Relaxed point defects in In2BeSiN4 (I-4)

Each is one defect in a periodic cell, named by the atoms that it adds and removes. Nearby atoms may have rearranged, and its site needn't be the most stable one. Unless it was free, the lattice is the bulk crystal's, which may come from another functional.

One N vacancy (Be10In20N39Si10, charge +3), loosely relaxed in r2SCAN:
79
Lattice="-4.596 0 -8.645 -4.596 -9.192 0 -9.192 4.596 0" pbc="T T T"
In -13.753 -4.614 -8.62
Si -11.489 -2.296 -8.643
Si -6.928 -2.326 -8.638
In -9.201 -0.004 -8.64
Si -11.482 2.307 -8.61
N -10.689 -5.728 -7.615
N -7.737 -3.452 -7.577
N -12.313 -3.43 -7.577
N -15.294 -1.212 -7.567
N -10.67 -1.166 -7.576
N -7.706 1.162 -7.589
N -15.268 -5.726 -7.541
N -6.108 -1.204 -7.547
N -12.302 1.185 -7.547
Be -11.503 -4.565 -6.469
Be -6.923 -4.579 -6.482
In -13.767 -2.32 -6.472
In -9.197 -2.289 -6.477
In -4.605 -2.314 -6.467
Be -11.483 -0.004 -6.476
Be -6.914 -0.012 -6.493
In -9.156 2.265 -6.462
In -9.38 -6.751 -6.363
Be -15.873 -4.89 -6.209
N -12.65 -5.428 -5.378
N -8.058 -5.432 -5.401
N -14.914 -3.787 -5.373
N -10.322 -3.778 -5.39
N -5.742 -3.79 -5.402
N -12.663 -0.83 -5.398
N -8.055 -0.819 -5.389
N -3.445 -0.824 -5.4
N -10.315 0.82 -5.381
N -5.709 0.81 -5.426
In -6.896 -6.894 -4.311
Si -13.771 -4.606 -4.295
Si -9.202 -4.586 -4.311
Si -4.613 -4.613 -4.334
In -11.484 -2.291 -4.333
In -6.887 -2.293 -4.336
Si -9.181 -0.007 -4.316
Si -4.578 0.003 -4.322
In -11.48 2.263 -4.299
In -6.918 2.286 -4.28
N -8.375 -8.048 -3.26
N -10.016 -5.733 -3.258
N -5.423 -5.74 -3.257
N -12.955 -3.462 -3.251
N -8.354 -3.463 -3.271
N -3.799 -3.458 -3.273
N -5.416 -1.12 -3.277
N -10.017 -1.134 -3.248
N -8.362 1.123 -3.233
N -10.02 3.463 -3.233
Be -9.197 -6.885 -2.156
In -11.491 -4.604 -2.189
In -6.891 -4.59 -2.172
Be -13.784 -2.302 -2.204
Be -9.133 -2.274 -2.211
Be -4.612 -2.287 -2.17
In -2.346 -0.007 -2.187
In -11.474 0.081 -2.239
Be -9.196 2.289 -2.164
In -6.871 -0.002 -2.149
N -5.738 -7.707 -1.055
N -8.023 -6.074 -1.081
N -10.338 -3.163 -1.081
N -5.774 -3.108 -1.086
N -12.629 -1.462 -1.096
N -8.034 -1.472 -1.064
N -3.435 -1.481 -1.069
N -10.358 1.468 -1.047
N -5.766 1.497 -1.046
N -8.01 3.153 -1.035
Si -11.274 -2.029 -0.276
In -0.195 -0.146 -0.141
Si -6.911 -6.89 -0.005
In -4.615 -4.554 -0.021
In -9.128 0.045 -0.005

One N vacancy (Be10In20N39Si10, charge +1), loosely relaxed in r2SCAN:
79
Lattice="-4.596 0 -8.645 -4.596 -9.192 0 -9.192 4.596 0" pbc="T T T"
In -9.146 -9.089 -8.573
In -13.791 -4.602 -8.628
In -9.213 -4.564 -8.628
Si -6.888 -2.287 -8.643
Si -11.506 2.31 -8.618
N -10.657 -5.77 -7.581
N -12.323 -3.431 -7.58
N -7.713 -3.422 -7.579
N -15.3 -1.198 -7.576
N -10.673 -1.164 -7.584
N -6.059 -1.15 -7.586
N -12.322 1.172 -7.562
N -7.713 1.164 -7.592
N -15.278 -5.749 -7.529
In -9.119 -6.976 -6.598
Be -11.479 -4.601 -6.486
Be -6.92 -4.59 -6.482
In -13.793 -2.318 -6.48
In -9.19 -2.282 -6.485
In -4.617 -2.296 -6.489
Be -11.493 -0.001 -6.484
Be -6.882 0 -6.492
In -9.158 2.268 -6.472
Be -15.922 -4.865 -6.231
N -8.081 -5.463 -5.43
N -12.653 -5.423 -5.391
N -14.928 -3.792 -5.376
N -10.323 -3.77 -5.404
N -5.741 -3.778 -5.403
N -12.672 -0.832 -5.402
N -8.05 -0.816 -5.389
N -3.452 -0.847 -5.369
N -10.322 0.819 -5.386
N -5.695 0.819 -5.402
In -11.46 -6.906 -4.359
In -6.923 -6.899 -4.306
Si -13.773 -4.609 -4.307
Si -9.204 -4.616 -4.347
Si -4.614 -4.604 -4.335
In -11.484 -2.295 -4.335
In -6.894 -2.296 -4.324
Si -9.179 0.005 -4.318
Si -4.591 0.002 -4.304
In -11.482 2.262 -4.283
N -10.021 -5.731 -3.261
N -5.442 -5.731 -3.275
N -12.964 -3.456 -3.264
N -8.372 -3.477 -3.28
N -3.794 -3.466 -3.264
N -10.016 -1.128 -3.256
N -5.426 -1.129 -3.254
N -8.357 1.147 -3.254
N -8.367 -8.071 -3.232
N -10.014 3.461 -3.25
Be -9.201 -6.887 -2.156
Be -4.622 -6.884 -2.196
In -11.507 -4.615 -2.187
In -6.901 -4.593 -2.166
Be -9.175 -2.292 -2.195
Be -4.605 -2.291 -2.158
In -11.479 0.05 -2.202
In -6.894 0.012 -2.157
In -2.278 -0.004 -2.135
Be -9.188 2.318 -2.146
N -5.763 -7.697 -1.086
N -8.038 -6.058 -1.065
N -10.392 -3.142 -1.06
N -5.775 -3.116 -1.075
N -8.039 -1.476 -1.069
N -3.429 -1.478 -1.07
N -12.644 -1.42 -1.121
N -10.351 1.472 -1.061
N -5.779 1.499 -1.048
N -8.036 3.177 -1.012
Si -11.457 -2.16 -0.14
Si -6.896 -6.885 -0.008
Si -6.902 -2.298 0
In -9.179 0.01 -0.004
In -4.601 0.003 -0.01

One N vacancy (Be10In20N39Si10, charge -1), loosely relaxed in r2SCAN:
79
Lattice="-4.596 0 -8.645 -4.596 -9.192 0 -9.192 4.596 0" pbc="T T T"
Si -11.486 -6.861 -8.637
In -9.178 -4.625 -8.609
Si -6.862 -2.266 -8.634
In -13.819 -0.05 -8.629
Si -11.515 2.283 -8.636
In -18.119 -4.29 -8.533
N -10.705 -5.729 -7.554
N -12.338 -3.419 -7.583
N -7.702 -3.413 -7.582
N -15.37 -1.291 -7.629
N -10.664 -1.173 -7.584
N -6.023 -1.105 -7.617
N -12.321 1.141 -7.572
N -7.705 1.173 -7.584
N -15.296 -5.754 -7.543
In -9.172 -6.971 -6.5
Be -11.497 -4.59 -6.485
Be -6.947 -4.612 -6.493
In -13.832 -2.319 -6.5
In -9.193 -2.304 -6.486
Be -11.501 -0.007 -6.496
Be -6.861 0.014 -6.484
In -13.797 2.326 -6.54
In -9.165 2.283 -6.486
Be -15.956 -4.847 -6.24
N -12.664 -5.422 -5.381
N -8.086 -5.387 -5.4
N -14.941 -3.809 -5.38
N -10.341 -3.754 -5.383
N -5.721 -3.774 -5.44
N -12.676 -0.845 -5.414
N -8.067 -0.826 -5.405
N -3.469 -0.849 -5.355
N -10.328 0.829 -5.398
N -5.784 0.788 -5.289
In -6.961 -6.902 -4.353
In -6.871 -2.29 -4.354
Si -13.806 -0.008 -4.358
In -11.481 -6.879 -4.3
Si -13.788 -4.607 -4.307
Si -9.201 -4.575 -4.322
In -11.5 -2.293 -4.316
Si -9.186 0.005 -4.333
Si -4.61 -0.003 -4.275
In -11.49 2.268 -4.277
N -5.456 -5.733 -3.309
N -12.981 -3.459 -3.273
N -3.794 -3.483 -3.272
N -8.339 -3.442 -3.282
N -10.013 -1.118 -3.278
N -8.36 -8.082 -3.212
N -10.012 -5.704 -3.241
N -5.409 -1.159 -3.222
N -8.382 1.135 -3.248
N -10.016 3.459 -3.242
Be -4.627 -6.865 -2.203
In -6.891 -4.594 -2.171
Be -9.139 -2.284 -2.214
In -11.473 0.035 -2.182
In -6.888 0.018 -2.167
Be -9.189 -6.879 -2.147
In -11.533 -4.603 -2.131
Be -4.601 -2.307 -2.146
In -2.237 0.019 -2.095
Be -9.183 2.307 -2.113
N -10.262 -3.108 -1.203
N -12.636 -1.42 -1.167
N -5.757 -7.655 -1.069
N -8.043 -6.052 -1.065
N -8.006 -1.461 -1.079
N -3.411 -1.477 -1.07
N -5.755 -3.142 -1.05
N -10.35 1.458 -1.045
N -5.757 1.48 -1.043
N -8.044 3.105 -1.03
Si -11.518 -2.384 -0.212
In -9.215 -4.581 -0.02
Si -6.894 -2.302 -0.004
In -4.582 -0.007 -0.003

One N vacancy (Be10In20N39Si10, charge +2, atomic moments summing to 0.6 μB), loosely relaxed in r2SCAN:
79
Lattice="-4.596 0 -8.645 -4.596 -9.192 0 -9.192 4.596 0" pbc="T T T"
In -13.775 -4.607 -8.623
In -9.215 -4.555 -8.64
Si -6.901 -2.302 -8.64
In -4.65 0.01 -8.63
Si -11.498 2.313 -8.612
N -10.674 -5.748 -7.593
N -12.318 -3.432 -7.579
N -7.723 -3.433 -7.578
N -15.297 -1.205 -7.573
N -10.674 -1.166 -7.584
N -6.083 -1.175 -7.564
N -12.313 1.177 -7.555
N -7.712 1.165 -7.59
N -15.274 -5.736 -7.532
In -9.23 -6.894 -6.516
Be -11.488 -4.583 -6.476
Be -6.927 -4.581 -6.48
In -13.78 -2.321 -6.475
In -9.196 -2.284 -6.481
In -4.614 -2.307 -6.479
Be -11.49 -0.004 -6.482
Be -6.902 -0.009 -6.491
In -9.16 2.268 -6.463
Be -15.9 -4.876 -6.218
N -8.076 -5.455 -5.424
N -12.653 -5.422 -5.385
N -14.924 -3.787 -5.372
N -10.325 -3.77 -5.397
N -5.743 -3.786 -5.402
N -12.668 -0.832 -5.401
N -8.054 -0.818 -5.388
N -3.451 -0.837 -5.382
N -10.321 0.818 -5.385
N -5.703 0.807 -5.41
In -6.916 -6.895 -4.307
Si -13.775 -4.609 -4.301
Si -9.208 -4.61 -4.337
Si -4.615 -4.612 -4.335
In -11.482 -2.292 -4.332
In -6.891 -2.294 -4.331
Si -9.179 0.004 -4.318
Si -4.583 0.002 -4.307
In -11.479 2.265 -4.294
In -6.88 2.288 -4.336
N -10.021 -5.735 -3.257
N -5.433 -5.738 -3.266
N -12.961 -3.459 -3.259
N -8.366 -3.475 -3.283
N -3.797 -3.464 -3.27
N -10.012 -1.128 -3.253
N -5.42 -1.127 -3.263
N -8.365 -8.066 -3.236
N -8.356 1.142 -3.247
N -10.017 3.461 -3.242
Be -9.2 -6.888 -2.154
In -11.506 -4.617 -2.185
In -6.898 -4.593 -2.171
Be -13.798 -2.296 -2.203
Be -9.148 -2.282 -2.213
Be -4.608 -2.291 -2.164
In -6.882 0.009 -2.158
In -11.474 0.065 -2.22
Be -9.193 2.31 -2.151
In -2.296 -0.009 -2.142
N -5.752 -7.696 -1.069
N -8.034 -6.065 -1.072
N -10.365 -3.157 -1.077
N -5.774 -3.114 -1.083
N -8.035 -1.476 -1.071
N -3.431 -1.482 -1.069
N -12.638 -1.437 -1.111
N -10.355 1.467 -1.056
N -5.777 1.5 -1.045
N -8.032 3.171 -1.013
Si -11.353 -2.085 -0.223
Si -6.907 -6.881 -0.004
Si -6.897 -2.3 -0.002
In -9.153 0.027 -0.01
In -4.603 -0.002 -0.005

One Be vacancy (Be9In20N40Si10, charge -2), loosely relaxed in r2SCAN:
79
Lattice="-4.596 0 -8.645 -4.596 -9.192 0 -9.192 4.596 0" pbc="T T T"
Si -11.44 -6.86 -8.59
In -9.203 -4.596 -8.631
Si -16.085 -2.305 -8.642
In -4.595 0 -8.626
Si -11.537 2.256 -8.606
N -15.288 -5.782 -7.566
N -16.901 -3.431 -7.571
N -12.32 -3.416 -7.587
N -7.709 -3.426 -7.59
N -15.261 -1.167 -7.582
N -6.086 -1.171 -7.584
N -10.671 -1.144 -7.599
N -7.688 1.173 -7.556
N -10.59 -5.77 -7.493
N -12.387 1.149 -7.526
Be -16.084 -4.614 -6.489
Be -11.476 -4.573 -6.489
Be -6.9 -4.594 -6.481
In -13.795 -2.314 -6.486
In -4.653 -2.324 -6.483
In -9.179 -2.238 -6.539
Be -11.508 -0.001 -6.485
Be -6.888 0.007 -6.482
In -9.184 2.302 -6.496
In -9.149 -6.91 -6.422
N -10.303 -3.685 -5.466
N -3.475 -0.892 -5.458
N -12.659 -5.414 -5.407
N -8.05 -5.385 -5.391
N -14.92 -3.772 -5.395
N -5.748 -3.785 -5.371
N -12.668 -0.833 -5.38
N -8.057 -0.816 -5.39
N -10.325 0.821 -5.394
N -5.711 0.785 -5.401
Si -9.228 -4.55 -4.366
Si -4.558 -0.048 -4.353
In -11.447 -6.901 -4.317
In -6.931 -6.888 -4.28
Si -13.787 -4.599 -4.33
Si -4.606 -4.604 -4.314
In -11.492 -2.314 -4.326
In -6.907 -2.295 -4.309
Si -9.193 0.004 -4.323
In -11.487 2.309 -4.335
N -8.255 -8.196 -3.377
N -10.132 -5.596 -3.4
N -12.973 -3.466 -3.251
N -3.768 -3.467 -3.261
N -8.383 -3.444 -3.271
N -5.412 -1.159 -3.274
N -10.024 -1.128 -3.259
N -8.365 1.132 -3.27
N -10.007 3.459 -3.258
N -5.423 -5.726 -3.246
Be -4.595 -6.895 -2.155
In -11.48 -4.642 -2.158
In -6.93 -4.605 -2.159
Be -9.195 -2.303 -2.166
Be -4.595 -2.293 -2.163
In -11.497 -0.002 -2.165
In -6.863 0.016 -2.181
In -2.293 0.035 -2.154
Be -9.189 2.302 -2.167
N -10.367 -3.129 -1.065
N -5.754 -3.115 -1.07
N -12.618 -1.47 -1.062
N -8.028 -1.484 -1.09
N -3.425 -1.466 -1.071
N -10.362 1.469 -1.079
N -5.733 -7.711 -1.035
N -5.899 1.377 -0.957
N -8.056 3.114 -1.04
N -7.882 -5.961 -0.926
In -4.58 0.07 -0.051
In -9.205 -4.645 -0.027
Si -6.895 -2.29 -0.007
Si -2.301 -2.296 -0.013
In -9.187 -0.014 -0.021

One Be vacancy (Be9In20N40Si10, charge -1, atomic moments summing to 0.7 μB), loosely relaxed in r2SCAN:
79
Lattice="-4.596 0 -8.645 -4.596 -9.192 0 -9.192 4.596 0" pbc="T T T"
Si -11.446 -6.858 -8.589
In -9.202 -4.6 -8.637
Si -16.085 -2.304 -8.641
In -4.601 0.006 -8.625
Si -11.553 2.286 -8.589
N -15.286 -5.772 -7.566
N -16.9 -3.434 -7.572
N -12.308 -3.409 -7.577
N -7.714 -3.426 -7.59
N -15.259 -1.166 -7.584
N -6.085 -1.172 -7.587
N -10.659 -1.146 -7.599
N -7.689 1.173 -7.552
N -10.594 -5.77 -7.495
N -12.375 1.151 -7.532
Be -16.082 -4.608 -6.49
Be -11.475 -4.58 -6.486
Be -6.895 -4.592 -6.485
In -13.786 -2.303 -6.489
In -9.179 -2.257 -6.524
In -4.652 -2.32 -6.48
Be -11.501 0.003 -6.479
Be -6.89 -0.001 -6.486
In -9.194 2.301 -6.504
In -9.149 -6.91 -6.434
N -3.471 -0.885 -5.452
N -12.663 -5.413 -5.408
N -8.042 -5.394 -5.394
N -14.911 -3.77 -5.404
N -5.743 -3.785 -5.374
N -10.315 -3.711 -5.431
N -12.662 -0.827 -5.383
N -8.056 -0.827 -5.388
N -10.32 0.821 -5.394
N -5.716 0.784 -5.411
Si -9.19 -4.552 -4.368
Si -4.568 -0.042 -4.362
In -6.9 2.257 -4.368
In -6.898 -6.882 -4.303
Si -13.79 -4.595 -4.329
Si -4.6 -4.601 -4.313
In -11.497 -2.299 -4.315
In -6.903 -2.305 -4.302
Si -9.196 -0.006 -4.325
In -11.486 2.307 -4.331
N -8.257 -8.166 -3.402
N -10.181 -5.603 -3.437
N -12.97 -3.465 -3.252
N -8.377 -3.462 -3.255
N -3.766 -3.462 -3.262
N -10.02 -1.132 -3.254
N -5.411 -1.148 -3.273
N -8.371 1.127 -3.265
N -10.01 3.464 -3.259
N -5.415 -5.726 -3.245
Be -4.594 -6.892 -2.151
Be -9.193 -2.304 -2.161
Be -4.591 -2.291 -2.167
In -11.498 -0.001 -2.166
In -6.874 0.005 -2.19
In -2.298 0.047 -2.164
Be -9.196 2.302 -2.168
In -11.501 -4.616 -2.136
In -6.917 -4.622 -2.143
N -10.361 -3.131 -1.063
N -5.751 -3.115 -1.075
N -12.615 -1.471 -1.062
N -8.022 -1.479 -1.085
N -3.42 -1.462 -1.079
N -10.362 1.469 -1.079
N -5.742 -7.708 -1.036
N -8.052 3.117 -1.047
N -7.91 -5.97 -0.921
N -5.912 1.358 -0.925
In -9.196 -4.626 -0.008
Si -6.888 -2.296 -0.011
Si -2.301 -2.297 -0.015
In -9.192 -0.01 -0.02
In -4.556 0.049 -0.035

One Si vacancy (Be10In20N40Si9, charge -4), loosely relaxed in r2SCAN:
79
Lattice="-4.596 0 -8.645 -4.596 -9.192 0 -9.192 4.596 0" pbc="T T T"
Si -11.49 -2.307 -8.635
In -4.626 0.016 -8.626
In -9.193 -4.682 -8.549
N -15.188 -5.752 -7.66
N -7.812 1.163 -7.689
N -16.869 -3.428 -7.616
N -7.704 -3.45 -7.57
N -15.247 -1.155 -7.599
N -10.66 -1.16 -7.591
N -6.105 -1.173 -7.601
N -12.302 1.18 -7.587
N -10.676 -5.799 -7.53
N -12.312 -3.401 -7.529
Be -16.031 -4.646 -6.538
Be -11.495 -4.62 -6.467
Be -6.885 -4.596 -6.477
In -13.8 -2.27 -6.469
In -9.191 -2.299 -6.508
Be -11.479 0.035 -6.492
Be -6.972 0.054 -6.544
In -9.191 2.295 -6.485
In -9.18 -7.063 -6.366
In -4.595 -2.172 -6.405
N -5.964 0.863 -5.561
N -12.449 3.717 -5.578
N -12.671 -5.417 -5.371
N -8.067 -5.433 -5.413
N -10.323 -3.769 -5.401
N -5.706 -3.776 -5.419
N -14.891 -3.744 -5.394
N -12.635 -0.816 -5.396
N -8.104 -0.845 -5.407
N -10.323 0.828 -5.379
In -6.948 -6.949 -4.284
Si -13.797 -4.594 -4.318
Si -9.185 -4.601 -4.335
In -11.483 -2.301 -4.329
In -6.838 -2.242 -4.326
Si -13.778 0.01 -4.331
Si -9.195 0.007 -4.327
In -6.854 2.248 -4.343
In -11.545 2.367 -4.338
N -10.037 -5.691 -3.26
N -5.394 -5.722 -3.279
N -12.961 -3.456 -3.251
N -8.369 -3.467 -3.284
N -10.013 -1.135 -3.258
N -3.746 -3.497 -3.249
N -8.381 1.119 -3.235
N -10.012 3.482 -3.228
N -8.309 -7.873 -3.07
N -5.49 -1.368 -3.064
In -6.782 -0.005 -2.276
Be -4.613 -6.889 -2.159
In -11.496 -4.601 -2.155
In -6.865 -4.572 -2.197
Be -9.167 -2.293 -2.171
In -11.479 0.006 -2.162
In -2.405 0 -2.227
Be -9.196 2.305 -2.164
Be -9.141 -6.831 -2.135
Be -4.648 -2.37 -2.104
N -5.754 -7.709 -1.05
N -10.354 -3.107 -1.09
N -12.61 -1.465 -1.075
N -8.022 -1.49 -1.055
N -3.434 -1.533 -1.058
N -10.349 1.457 -1.059
N -5.789 1.513 -1.095
N -8.043 3.142 -1.055
N -7.995 -5.971 -1.033
N -5.749 -3.22 -0.953
In -4.637 -0.009 -0.114
Si -6.898 -6.877 -0.002
In -9.155 -4.542 -0.005
Si -11.481 -2.289 -0.012
Si -2.298 -2.314 0
In -9.136 0.013 -0.007
Si -6.891 2.306 -0.009

One Si vacancy (Be10In20N40Si9, charge -3, atomic moments summing to 0.7 μB), loosely relaxed in r2SCAN:
79
Lattice="-4.596 0 -8.645 -4.596 -9.192 0 -9.192 4.596 0" pbc="T T T"
In -9.191 -4.673 -8.577
Si -6.89 -2.315 -8.643
In -13.755 0.014 -8.631
In -4.616 0.014 -8.622
N -7.789 1.16 -7.679
N -15.197 -5.747 -7.644
N -16.874 -3.427 -7.608
N -7.71 -3.45 -7.572
N -15.248 -1.158 -7.59
N -10.658 -1.151 -7.612
N -6.099 -1.176 -7.598
N -12.303 1.178 -7.592
N -10.667 -5.791 -7.536
N -12.306 -3.394 -7.549
Be -16.05 -4.65 -6.516
Be -11.491 -4.612 -6.474
Be -6.887 -4.602 -6.473
In -13.8 -2.279 -6.459
In -9.207 -2.297 -6.523
Be -11.478 0.038 -6.5
Be -6.953 0.047 -6.539
In -9.181 2.3 -6.496
In -9.187 -7.053 -6.373
In -4.576 -2.187 -6.425
N -5.948 0.844 -5.539
N -12.474 3.718 -5.548
N -12.666 -5.409 -5.38
N -8.063 -5.438 -5.404
N -10.321 -3.766 -5.403
N -5.706 -3.764 -5.412
N -14.895 -3.749 -5.386
N -12.636 -0.809 -5.4
N -8.099 -0.848 -5.415
N -10.313 0.826 -5.395
In -6.885 -2.272 -4.37
In -11.512 2.359 -4.355
In -6.967 -6.973 -4.278
Si -13.789 -4.592 -4.317
Si -9.187 -4.602 -4.337
In -11.485 -2.297 -4.331
Si -13.775 0.009 -4.328
Si -9.198 0.002 -4.338
In -6.851 2.263 -4.349
N -10.029 -5.692 -3.257
N -5.399 -5.727 -3.286
N -12.953 -3.456 -3.252
N -8.36 -3.463 -3.284
N -3.742 -3.481 -3.255
N -10.01 -1.135 -3.265
N -8.395 1.136 -3.259
N -10.003 3.479 -3.232
N -8.333 -7.921 -3.052
N -5.594 -1.4 -2.964
Be -4.602 -6.887 -2.164
In -11.491 -4.599 -2.151
In -6.873 -4.6 -2.201
Be -9.172 -2.289 -2.175
In -11.471 0.005 -2.17
In -2.361 0.009 -2.208
In -6.872 0.052 -2.217
Be -9.199 2.315 -2.166
Be -9.148 -6.853 -2.134
Be -4.563 -2.383 -2.094
N -5.741 -7.703 -1.05
N -10.348 -3.1 -1.089
N -12.601 -1.464 -1.078
N -8.022 -1.469 -1.072
N -3.42 -1.527 -1.066
N -10.348 1.459 -1.061
N -5.789 1.512 -1.087
N -8.039 3.139 -1.055
N -8 -5.985 -1.031
N -5.753 -3.193 -1.007
In -4.617 0 -0.111
Si -6.891 -6.88 -0.005
In -9.165 -4.546 -0.002
Si -11.479 -2.291 -0.007
Si -6.893 -2.295 -0.006
Si -6.892 2.316 0

One In vacancy (Be10In19N40Si10, charge -3), loosely relaxed in r2SCAN:
79
Lattice="-4.596 0 -8.645 -4.596 -9.192 0 -9.192 4.596 0" pbc="T T T"
Si -11.517 -6.868 -8.593
Si -16.075 -2.336 -8.599
In -9.188 -8.998 -8.415
In -9.199 -4.801 -8.375
N -15.216 -5.8 -7.582
N -12.354 -3.384 -7.589
N -7.707 -3.417 -7.604
N -10.663 -1.162 -7.597
N -6.067 -1.174 -7.592
N -15.223 -1.138 -7.598
N -7.758 1.134 -7.579
N -12.297 1.16 -7.59
N -10.828 -5.746 -7.525
N -16.764 -3.457 -7.535
Be -16.057 -4.593 -6.496
Be -11.522 -4.587 -6.501
Be -6.892 -4.569 -6.483
In -13.803 -2.289 -6.467
In -9.193 -2.306 -6.51
Be -11.484 0.002 -6.488
Be -6.888 -0.025 -6.467
In -13.77 2.311 -6.511
In -9.178 2.293 -6.457
N -12.668 -5.402 -5.38
N -8.043 -5.27 -5.443
N -14.909 -3.774 -5.378
N -10.346 -3.726 -5.384
N -5.68 -3.741 -5.4
N -8.096 -0.863 -5.382
N -3.425 -0.87 -5.386
N -12.645 -0.823 -5.387
N -5.747 0.666 -5.417
N -10.33 0.82 -5.382
In -11.281 -6.874 -4.602
In -7.093 -6.891 -4.581
Si -9.16 -4.576 -4.367
Si -4.612 -0.03 -4.368
Si -13.787 -4.588 -4.308
Si -4.604 -4.615 -4.32
In -11.484 -2.284 -4.293
In -6.888 -2.313 -4.316
Si -9.187 0.014 -4.312
In -11.487 2.284 -4.28
N -8.386 -8.077 -3.295
N -5.456 -5.772 -3.318
N -10.007 -5.707 -3.297
N -8.332 1.185 -3.323
N -12.959 -3.464 -3.238
N -3.769 -3.5 -3.235
N -8.362 -3.449 -3.231
N -5.392 -1.178 -3.234
N -10.021 -1.097 -3.225
N -10.021 3.484 -3.242
In -6.881 0.04 -2.256
Be -9.197 -6.884 -2.209
Be -4.624 -6.898 -2.157
In -11.497 -4.627 -2.152
In -6.862 -4.641 -2.16
Be -9.174 -2.293 -2.165
In -2.281 0.067 -2.166
Be -9.169 2.339 -2.165
Be -4.592 -2.336 -2.127
In -11.53 -0.022 -2.091
N -8.057 -6.096 -1.095
N -10.338 -3.107 -1.096
N -7.98 -1.454 -1.105
N -3.408 -1.459 -1.091
N -10.347 1.474 -1.086
N -5.777 1.48 -1.101
N -5.779 -7.689 -1.027
N -5.73 -3.187 -1.012
N -12.629 -1.506 -1.025
N -8.05 3.163 -1.008
In -9.187 -4.595 -0.023
Si -6.879 -2.309 -0.019
Si -2.288 -2.29 -0.019
In -9.161 -0.002 -0.029
In -4.608 0.004 -0.036
Si -6.892 2.307 -0.009

One In vacancy (Be10In19N40Si10, charge -2, atomic moments summing to 0.7 μB), loosely relaxed in r2SCAN:
79
Lattice="-4.596 0 -8.645 -4.596 -9.192 0 -9.192 4.596 0" pbc="T T T"
Si -11.518 -6.89 -8.609
Si -16.078 -2.324 -8.601
In -9.179 -9.032 -8.459
In -9.184 -4.766 -8.421
N -15.224 -5.792 -7.581
N -12.343 -3.403 -7.587
N -7.704 -3.414 -7.601
N -10.658 -1.166 -7.594
N -6.064 -1.17 -7.593
N -15.228 -1.142 -7.593
N -7.751 1.139 -7.575
N -12.297 1.16 -7.591
N -10.821 -5.726 -7.55
N -16.78 -3.466 -7.543
Be -16.056 -4.595 -6.489
Be -11.52 -4.583 -6.479
Be -6.89 -4.568 -6.489
In -13.798 -2.29 -6.469
In -9.189 -2.305 -6.504
Be -11.483 0.001 -6.489
Be -6.896 -0.028 -6.489
In -13.769 2.306 -6.513
In -9.186 2.295 -6.463
N -12.666 -5.406 -5.381
N -8.04 -5.281 -5.439
N -14.911 -3.774 -5.381
N -10.344 -3.73 -5.385
N -5.686 -3.746 -5.403
N -8.081 -0.852 -5.38
N -3.432 -0.862 -5.388
N -12.643 -0.824 -5.391
N -5.775 0.673 -5.393
N -10.326 0.821 -5.384
In -7.067 -6.882 -4.554
In -11.33 -6.873 -4.523
Si -9.169 -4.58 -4.365
Si -4.59 -0.03 -4.353
Si -13.789 -4.587 -4.31
In -11.484 -2.282 -4.296
In -6.893 -2.322 -4.319
Si -13.792 -0.018 -4.325
Si -9.186 0.013 -4.313
In -11.488 2.282 -4.288
N -8.382 -8.067 -3.292
N -5.454 -5.768 -3.318
N -10.005 -5.709 -3.288
N -8.328 1.177 -3.312
N -12.96 -3.463 -3.243
N -8.365 -3.454 -3.237
N -3.772 -3.494 -3.24
N -5.409 -1.163 -3.247
N -10.014 -1.102 -3.227
N -10.021 3.479 -3.247
Be -9.195 -6.882 -2.2
Be -4.619 -6.898 -2.164
In -11.497 -4.618 -2.155
In -6.866 -4.635 -2.174
Be -9.177 -2.296 -2.162
In -6.888 0.03 -2.221
In -2.279 0.058 -2.17
Be -9.173 2.337 -2.164
Be -4.588 -2.335 -2.132
In -11.522 -0.018 -2.105
N -8.044 -6.083 -1.083
N -10.347 -3.109 -1.086
N -7.986 -1.466 -1.093
N -3.411 -1.459 -1.093
N -10.347 1.474 -1.087
N -5.772 1.482 -1.095
N -5.772 -7.694 -1.033
N -5.73 -3.186 -1.02
N -12.629 -1.502 -1.032
N -8.045 3.161 -1.018
In -9.195 -4.593 -0.019
Si -6.877 -2.313 -0.012
Si -2.286 -2.288 -0.021
In -9.167 -0.002 -0.023
In -4.606 0.003 -0.031
Si -6.893 2.307 -0.007
